Relaxed structures from a DFT study of the gas-phase insertion Pt(MeCp)(CH3)3 + SiH2 → Pt(SiH2CH3)(MeCp)(CH3)2

They can include metastable forms and fragments. Learned potentials proposed many of the starting structures.

A free molecule (9 C, 18 H, 1 Pt and 1 Si atoms, singlet), relaxed in ωB97X-D3(BJ):
29
pbc="F F F"
Pt -0.142 -0.432 -0.56
C 1.031 -0.777 -2.221
H 2.104 -0.726 -1.977
H 0.803 -1.797 -2.57
H 0.829 -0.077 -3.043
C -1.429 0.557 -1.831
H -2.257 0.997 -1.253
H -1.841 -0.185 -2.534
H -0.96 1.353 -2.427
C 1.038 -0.197 2.614
H 0.712 0.85 2.701
H 0.995 -0.647 3.619
H 2.085 -0.201 2.281
C 0.166 -0.966 1.666
C 0.565 -2.083 0.872
H 1.571 -2.5 0.833
C -0.605 -2.629 0.229
H -0.626 -3.498 -0.428
C -1.702 -1.815 0.572
H -2.725 -1.935 0.218
C -1.234 -0.761 1.433
H -1.852 -0.001 1.91
C -0.083 2.889 0.372
H -1.023 3.072 -0.171
H 0.468 3.841 0.439
H -0.342 2.57 1.394
Si 0.938 1.583 -0.508
H 2.229 1.418 0.228
H 1.287 2.095 -1.861

The reactants' complex (9 C, 18 H, 1 Pt and 1 Si atoms, singlet), relaxed in ωB97X-D3(BJ):
29
pbc="F F F"
Pt 0.371 -0.064 -0.254
C -0.863 1.017 -1.516
H -1.739 1.389 -0.967
H -0.335 1.868 -1.965
H -1.209 0.343 -2.313
C 1.98 1.23 -0.42
H 2.863 0.624 -0.676
H 2.162 1.747 0.529
H 1.815 1.979 -1.205
C 1.123 -0.676 -2.08
H 2.075 -1.201 -1.913
H 0.4 -1.364 -2.542
H 1.295 0.172 -2.753
C -2.691 -0.622 1.091
H -3.183 -0.965 0.17
H -3.219 -1.061 1.951
H -2.776 0.474 1.16
C -1.249 -1.024 1.11
C -0.639 -2.043 0.326
H -1.15 -2.669 -0.405
C 0.751 -2.127 0.693
H 1.484 -2.811 0.266
C 1.004 -1.147 1.681
H 1.962 -0.946 2.16
C -0.225 -0.449 1.942
H -0.383 0.288 2.724
Si -0.499 2.381 1.098
H 0.181 3.245 0.053
H 0.694 2.413 2.054
